Relaxed structures: Pm-3m ScAl3(110) on Pm-3m FeCo(110)

1 cell of ScAl3(110) on 2 of FeCo(110), with [001] along [1-10]; the film is strained by −2.0% and −2.0% in the plane and +1.2% along its normal. The learned potential PET-MAD placed the film on the substrate, for up to three pairs of terminations. DFT then relaxed up to 6 Å on each side of the interface, with the rest of the substrate held and the rest of the film rigid, and the same atoms of each slab alone.

The strained slab of Pm-3m ScAl3(110) alone (12 Al and 4 Sc atoms), relaxed in r2SCAN+rVV10:
16
Lattice="0 3.9993 0 -5.6559 0 0 0 0 24" pbc="T T F"
Al -2.773 2.003 6.906
Al -0.051 2.003 6.906
Al -1.412 0.003 8.153
Sc -4.24 0.003 8.362
Al -2.801 2.002 9.747
Al -0.022 2.002 9.747
Al -4.239 0.002 11.21
Sc -1.411 0.002 11.236
Al -2.816 2.001 12.705
Al -0.006 2.002 12.705
Sc -4.24 0.003 14.099
Al -1.411 0.004 14.177
Al -5.646 2.003 15.653
Al -2.83 2.004 15.653
Al -4.237 0.004 17.056
Sc -1.412 0.004 17.111

The interface (12 Al, 12 Co, 12 Fe and 4 Sc atoms), relaxed in r2SCAN+rVV10:
40
Lattice="0 3.9993 0 -5.6559 0 0 0 0 35.84" pbc="T T F"
Co -4.242 0 6.814
Co -1.414 0 6.814
Fe -2.828 2 6.814
Fe 0 2 6.814
Fe -2.828 0 8.814
Fe 0 0 8.814
Co -4.242 2 8.814
Co -1.414 2 8.814
Co -4.242 0 10.813
Co -1.414 0 10.813
Fe -2.828 2 10.813
Fe 0 2 10.813
Fe -2.828 0 12.813
Fe 0 0 12.811
Co -4.243 2 12.804
Co -1.412 2 12.804
Co -4.236 0 14.817
Co -1.42 0 14.817
Fe -2.828 1.999 14.784
Fe 0 1.999 14.794
Co -4.224 1.999 16.726
Co -1.43 1.999 16.725
Fe 0 3.999 16.819
Fe -2.828 3.999 16.927
Al -2.825 1.998 18.809
Sc -5.652 1.998 18.899
Al -4.228 3.998 20.323
Al -1.42 3.998 20.323
Al -5.652 1.998 21.798
Sc -2.824 1.998 21.756
Al -4.242 3.998 23.222
Al -1.407 3.998 23.221
Sc -5.653 1.998 24.707
Al -2.823 1.998 24.701
Al -4.256 3.997 26.185
Al -1.391 3.998 26.183
Sc -2.825 1.998 27.571
Al -5.652 1.999 27.791
Al -4.295 0.001 29.046
Al -1.355 3.999 29.049

The strained slab of Pm-3m ScAl3(110) alone (12 Al and 4 Sc atoms), relaxed in r2SCAN+rVV10:
16
Lattice="0 3.9993 0 -5.6559 0 0 0 0 24" pbc="T T F"
Sc -5.644 1.993 6.916
Al -2.816 1.993 6.939
Al -4.228 3.993 8.351
Al -1.405 3.993 8.351
Al -5.644 1.993 9.834
Sc -2.816 1.993 9.886
Al -4.242 3.992 11.284
Al -1.39 3.992 11.284
Sc -5.644 1.992 12.769
Al -2.814 1.993 12.764
Al -4.248 3.992 14.247
Al -1.383 3.992 14.246
Sc -2.816 1.992 15.633
Al -5.644 1.993 15.854
Al -4.287 3.995 17.108
Al -1.346 3.993 17.111
